Relaxed structures from a DFT study of MoO(OH) adsorbed on Mo/N-terminated β-Mo2N(001)

They can include metastable forms and reference structures, such as a clean host or a free molecule. Learned potentials proposed many of the starting structures, and made any amorphous part.

A slab (HMo73N36O2), relaxed in rev-vdW-DF2 with the first 72 atoms held:
112
Lattice="12.0037 0 0 -3.0009 9.0027 0 0 0 25" pbc="T T F"
Mo 1.511 1.5 6
Mo 7.512 1.5 6
Mo -1.49 4.501 6
Mo 4.511 4.501 6
Mo 1.51 7.502 6
Mo 7.512 7.502 6
N 0.01 0 6.094
N 6.012 0 6.094
N 3.011 3.001 6.094
N 9.013 3.001 6.094
N 0.01 6.002 6.094
N 6.012 6.002 6.094
Mo 4.511 1.5 6.188
Mo 10.513 1.5 6.188
Mo 1.511 4.501 6.188
Mo 7.512 4.501 6.188
Mo -1.49 7.502 6.188
Mo 4.511 7.502 6.188
Mo 3.011 0 7.997
Mo 9.013 0 7.997
Mo 0.01 3.001 7.997
Mo 6.012 3.001 7.997
Mo 3.011 6.002 7.997
Mo 9.013 6.002 7.997
N 1.511 1.5 8.091
N 7.512 1.5 8.091
N -1.49 4.501 8.091
N 4.511 4.501 8.091
N 1.51 7.502 8.091
N 7.512 7.502 8.091
Mo 0.01 0 8.185
Mo 6.012 0 8.185
Mo 3.011 3.001 8.185
Mo 9.013 3.001 8.185
Mo 0.01 6.002 8.185
Mo 6.012 6.002 8.185
Mo 4.511 1.5 9.993
Mo 10.513 1.5 9.993
Mo 1.511 4.501 9.993
Mo 7.512 4.501 9.993
Mo -1.49 7.502 9.993
Mo 4.511 7.502 9.993
N 3.011 0 10.088
N 9.013 0 10.088
N 0.01 3.001 10.088
N 6.012 3.001 10.088
N 3.011 6.002 10.088
N 9.013 6.002 10.088
Mo 1.511 1.5 10.182
Mo 7.512 1.5 10.182
Mo -1.49 4.501 10.182
Mo 4.511 4.501 10.182
Mo 1.51 7.502 10.182
Mo 7.512 7.502 10.182
Mo 0.01 0 11.99
Mo 6.012 0 11.99
Mo 3.011 3.001 11.99
Mo 9.013 3.001 11.99
Mo 0.01 6.002 11.99
Mo 6.012 6.002 11.99
N 4.511 1.5 12.084
N 10.513 1.5 12.084
N 1.511 4.501 12.084
N 7.512 4.501 12.084
N -1.49 7.502 12.084
N 4.511 7.502 12.084
Mo 3.011 0 12.178
Mo 9.013 0 12.178
Mo 0.01 3.001 12.178
Mo 6.012 3.001 12.178
Mo 3.011 6.002 12.178
Mo 9.013 6.002 12.178
N 6.01 0.009 14.034
N 6.016 5.995 14.027
Mo 7.501 1.49 14.136
N 2.996 3.011 14.054
N 9.025 2.99 14.051
Mo 4.512 4.534 14.149
N 0.012 6.007 14.059
Mo 7.513 7.481 14.104
N -2.992 9 14.05
Mo 1.494 1.509 14.16
Mo 10.567 1.549 14.237
Mo -1.479 4.494 14.162
Mo 1.471 4.475 14.248
Mo 1.536 7.509 14.16
Mo 4.494 7.481 14.247
Mo 4.508 1.522 14.253
Mo 7.517 4.485 14.253
Mo -1.5 7.497 14.263
Mo 0.037 0.023 16.05
Mo 2.989 0.01 15.973
Mo 0.008 3.003 15.989
Mo 3.015 2.98 16.047
Mo 6.011 2.998 15.974
Mo 9.023 3.023 16.044
Mo 9.023 6.002 15.974
Mo -0.019 6.004 16.055
Mo 5.962 6.004 16.143
Mo 3.101 6.108 16.081
Mo 5.915 8.892 16.115
Mo 3.016 8.97 16.119
N 7.569 7.496 16.218
N 7.514 1.557 16.262
N 4.487 4.458 16.284
N 1.446 7.511 16.287
N 1.504 1.522 16.352
N -1.48 4.491 16.352
Mo 4.648 7.597 17.91
O 5.811 6.226 18.172
O 3.161 8.911 18.282
H 2.363 8.861 18.834

A slab (HMo73N36O2), relaxed in rev-vdW-DF2 with the first 72 atoms held:
112
Lattice="12.0037 0 0 -3.0009 9.0027 0 0 0 25" pbc="T T F"
Mo 1.511 1.5 6
Mo 7.512 1.5 6
Mo -1.49 4.501 6
Mo 4.511 4.501 6
Mo 1.51 7.502 6
Mo 7.512 7.502 6
N 0.01 0 6.094
N 6.012 0 6.094
N 3.011 3.001 6.094
N 9.013 3.001 6.094
N 0.01 6.002 6.094
N 6.012 6.002 6.094
Mo 4.511 1.5 6.188
Mo 10.513 1.5 6.188
Mo 1.511 4.501 6.188
Mo 7.512 4.501 6.188
Mo -1.49 7.502 6.188
Mo 4.511 7.502 6.188
Mo 3.011 0 7.997
Mo 9.013 0 7.997
Mo 0.01 3.001 7.997
Mo 6.012 3.001 7.997
Mo 3.011 6.002 7.997
Mo 9.013 6.002 7.997
N 1.511 1.5 8.091
N 7.512 1.5 8.091
N -1.49 4.501 8.091
N 4.511 4.501 8.091
N 1.51 7.502 8.091
N 7.512 7.502 8.091
Mo 0.01 0 8.185
Mo 6.012 0 8.185
Mo 3.011 3.001 8.185
Mo 9.013 3.001 8.185
Mo 0.01 6.002 8.185
Mo 6.012 6.002 8.185
Mo 4.511 1.5 9.993
Mo 10.513 1.5 9.993
Mo 1.511 4.501 9.993
Mo 7.512 4.501 9.993
Mo -1.49 7.502 9.993
Mo 4.511 7.502 9.993
N 3.011 0 10.088
N 9.013 0 10.088
N 0.01 3.001 10.088
N 6.012 3.001 10.088
N 3.011 6.002 10.088
N 9.013 6.002 10.088
Mo 1.511 1.5 10.182
Mo 7.512 1.5 10.182
Mo -1.49 4.501 10.182
Mo 4.511 4.501 10.182
Mo 1.51 7.502 10.182
Mo 7.512 7.502 10.182
Mo 0.01 0 11.99
Mo 6.012 0 11.99
Mo 3.011 3.001 11.99
Mo 9.013 3.001 11.99
Mo 0.01 6.002 11.99
Mo 6.012 6.002 11.99
N 4.511 1.5 12.084
N 10.513 1.5 12.084
N 1.511 4.501 12.084
N 7.512 4.501 12.084
N -1.49 7.502 12.084
N 4.511 7.502 12.084
Mo 3.011 0 12.178
Mo 9.013 0 12.178
Mo 0.01 3.001 12.178
Mo 6.012 3.001 12.178
Mo 3.011 6.002 12.178
Mo 9.013 6.002 12.178
N -0.005 0.02 14.048
N 3.024 2.99 14.049
Mo 1.531 1.506 14.138
N 9.011 3.004 14.051
Mo -1.492 4.527 14.139
N -0.003 6.012 14.053
N 6.01 5.996 14.056
N 3.022 8.978 14.051
Mo 4.511 1.479 14.248
Mo 7.524 1.489 14.15
Mo 1.513 4.501 14.237
Mo 4.51 4.477 14.157
Mo 1.496 7.487 14.164
Mo 7.499 7.513 14.152
Mo 10.46 1.459 14.25
Mo 7.512 4.502 14.258
Mo -1.493 7.52 14.25
Mo 4.557 7.538 14.257
Mo 3.013 0 15.983
Mo 6.014 0.056 16.042
Mo 6.01 2.998 15.983
Mo 8.976 3.001 16.044
Mo 6.055 6.015 16.049
Mo 9.013 6.005 15.979
Mo -2.985 8.965 16.038
Mo 6.009 9.001 15.983
Mo -0.001 3.004 16.064
Mo 2.916 3.088 16.113
Mo 0.111 5.917 16.109
Mo 3.02 6.008 16.053
N 1.523 1.446 16.27
N 7.526 1.497 16.345
N 4.582 4.488 16.279
N 10.452 4.53 16.267
N 7.51 7.519 16.346
N 1.518 7.559 16.294
Mo 1.507 4.454 17.828
O 0.202 3.214 18.082
O 2.9 5.872 18.213
H 2.83 6.71 18.702
